Relaxed surfaces of PdAgAu2 (P4/mmm)

Miller indices refer to the conventional cell with roughly a = 4.0 Å, c = 4.1 Å. A slab's termination, or an adsorbate's site, needn't be the most stable one. Unless it was free, the lattice is the bulk crystal's, which may come from another functional.

A (111) slab (7 Ag, 14 Au and 7 Pd atoms), relaxed in r2SCAN:
28
Lattice="5.7389 0 0 2.8694 4.9749 0 0 0 28.4642" pbc="T T F"
Ag 2.869 0.055 7.165
Au 4.306 2.561 7.199
Au 7.172 2.561 7.199
Pd 5.739 0.066 7.262
Ag 2.869 3.342 9.545
Pd 5.739 3.347 9.543
Au 1.442 0.853 9.557
Au 4.297 0.853 9.557
Pd 2.869 1.675 11.886
Ag 5.739 1.675 11.885
Au 4.305 4.159 11.892
Au 7.172 4.159 11.892
Ag 2.869 0.01 14.232
Pd 5.739 0.01 14.232
Au 4.304 2.497 14.232
Au 7.174 2.497 14.232
Au 1.436 0.835 16.572
Au 4.303 0.835 16.572
Ag 2.869 3.319 16.579
Pd 5.739 3.319 16.579
Pd 2.869 1.647 18.921
Ag 5.739 1.652 18.919
Au 4.312 4.141 18.908
Au 7.166 4.141 18.908
Pd 2.869 4.928 21.202
Au 1.436 2.433 21.265
Au 4.302 2.433 21.265
Ag 5.739 4.94 21.299

A (212) slab (16 Ag, 32 Au and 16 Pd atoms), relaxed in r2SCAN:
64
Lattice="5.7431 0 0 0.0084 17.218 0 0 0 25.2283" pbc="T T F"
Ag 4.351 15.884 7.289
Au 1.526 15.934 7.365
Au 0.049 1.026 7.978
Pd 0.09 9.732 7.972
Au 2.952 9.733 7.954
Pd 2.939 0.995 8.051
Ag 4.35 12.082 8.434
Au 1.501 12.083 8.498
Ag 1.487 3.343 8.569
Au 4.368 3.348 8.6
Au 2.941 5.681 9.193
Au 0.042 14.368 9.187
Pd 2.911 14.387 9.225
Pd 0.058 5.663 9.271
Au 1.496 8.051 9.715
Ag 4.361 8.08 9.721
Au 4.345 16.723 10.019
Ag 1.463 16.752 10.033
Au 0.013 10.544 10.538
Pd 2.895 10.553 10.545
Pd 0.023 1.911 10.687
Au 2.893 1.911 10.705
Au 4.331 12.95 11.219
Ag 1.453 12.951 11.232
Au 1.463 4.281 11.302
Ag 4.328 4.293 11.297
Pd 2.891 6.708 11.849
Au 0.026 6.722 11.86
Pd 0.02 15.299 12.012
Au 2.891 15.301 12.018
Ag 1.452 9.092 12.499
Au 4.327 9.091 12.5
Au 1.442 0.482 12.728
Ag 4.317 0.48 12.73
Pd 0.013 11.492 13.216
Au 2.886 11.49 13.21
Pd 2.877 2.864 13.379
Au 5.742 2.851 13.368
Ag 1.44 5.279 13.931
Au 4.306 5.292 13.927
Au 1.446 13.841 14.009
Ag 4.323 13.839 13.996
Au 2.875 7.662 14.524
Pd 5.745 7.662 14.542
Au 0.02 16.246 14.691
Pd 2.881 16.237 14.684
Ag 4.314 10.039 15.195
Au 1.432 10.067 15.209
Ag 1.408 1.492 15.507
Au 4.272 1.521 15.513
Au 2.827 3.891 16.036
Pd 5.71 3.91 15.957
Pd 2.866 12.404 16.004
Au 5.735 12.423 16.041
Au 1.4 6.224 16.629
Ag 4.281 6.229 16.659
Au 4.276 14.707 16.731
Ag 1.427 14.709 16.794
Pd 2.829 8.577 17.178
Au 5.72 8.546 17.25
Au 2.824 17.058 17.275
Pd 5.687 17.058 17.256
Ag 1.426 10.906 17.94
Au 4.251 10.856 17.863

A (221) slab (16 Ag, 32 Au and 16 Pd atoms), relaxed in r2SCAN:
64
Lattice="5.7389 0 0 0 17.239 0 0 0 25.2231" pbc="T T F"
Au 1.453 1.353 7.295
Au 4.286 1.353 7.295
Ag 2.869 7.611 7.923
Ag 0 16.253 7.893
Pd 0 7.574 8.008
Pd 2.869 16.281 8.01
Au 1.448 5.257 8.516
Au 4.291 5.257 8.516
Au 1.434 13.947 8.585
Au 4.304 13.947 8.585
Ag 0 2.913 9.144
Ag 2.869 11.566 9.146
Pd 2.869 2.909 9.183
Pd 0 11.62 9.27
Au 1.432 9.206 9.751
Au 4.306 9.206 9.751
Au 1.425 0.513 9.99
Au 4.314 0.513 9.99
Ag 0 6.72 10.571
Pd 2.869 6.744 10.554
Ag 2.869 15.345 10.665
Pd 0 15.356 10.653
Au 1.434 4.298 11.234
Au 4.305 4.298 11.234
Au 1.443 12.96 11.294
Au 4.296 12.96 11.294
Pd 2.869 10.54 11.849
Ag 0 10.528 11.873
Pd 0 1.945 11.973
Ag 2.869 1.936 11.983
Au 1.435 8.149 12.543
Au 4.304 8.149 12.543
Au 1.435 16.766 12.68
Au 4.304 16.766 12.68
Ag 2.869 5.739 13.24
Pd 0 5.73 13.25
Ag 0 14.386 13.35
Pd 2.869 14.374 13.374
Au 1.443 11.954 13.929
Au 4.296 11.954 13.929
Au 1.434 3.377 13.989
Au 4.305 3.377 13.989
Pd 0 9.559 14.57
Ag 2.869 9.57 14.558
Pd 2.869 0.932 14.669
Ag 0 0.956 14.652
Au 1.425 7.162 15.233
Au 4.314 7.162 15.233
Au 1.432 15.708 15.472
Au 4.306 15.708 15.472
Pd 2.869 4.766 16.04
Pd 0 13.295 15.953
Ag 0 4.763 16.079
Ag 2.869 13.348 16.077
Au 1.434 10.967 16.638
Au 4.304 10.967 16.638
Au 1.448 2.418 16.707
Au 4.291 2.418 16.707
Pd 0 0.101 17.215
Pd 2.869 8.634 17.213
Ag 2.869 0.064 17.3
Ag 0 8.661 17.33
Au 1.453 6.322 17.928
Au 4.286 6.322 17.928

A (101) slab (10 Ag, 20 Au and 10 Pd atoms), relaxed in r2SCAN:
40
Lattice="5.7431 0 0 0 8.116 0 0 0 28.7577" pbc="T T F"
Pd 0.077 0 7.432
Au 2.936 0 7.417
Au 1.489 2.087 8.637
Ag 4.338 2.102 8.578
Au 1.489 6.029 8.637
Ag 4.338 6.014 8.578
Au 0.031 4.058 9.997
Pd 2.891 4.058 10.032
Pd 2.894 0 10.137
Au 5.736 0 10.131
Ag 1.447 2.045 11.508
Au 4.322 2.064 11.497
Ag 1.447 6.071 11.508
Au 4.322 6.052 11.497
Pd 0.006 0 12.938
Au 2.885 0 12.943
Pd 0.011 4.058 12.945
Au 2.882 4.058 12.951
Au 1.446 2.029 14.379
Ag 4.318 2.029 14.379
Au 1.446 6.087 14.379
Ag 4.318 6.087 14.379
Au 0.01 0 15.807
Pd 2.882 0 15.813
Au 0.008 4.058 15.814
Pd 2.886 4.058 15.82
Ag 1.445 2.013 17.25
Ag 1.445 6.103 17.25
Au 4.314 1.994 17.261
Au 4.314 6.122 17.261
Au 2.899 4.058 18.627
Pd 5.742 4.058 18.62
Pd 0.001 0 18.725
Au 2.862 0 18.76
Au 1.404 1.971 20.121
Au 1.404 6.145 20.121
Ag 4.297 1.956 20.18
Ag 4.297 6.16 20.18
Pd 2.815 4.058 21.326
Au 5.699 4.058 21.341
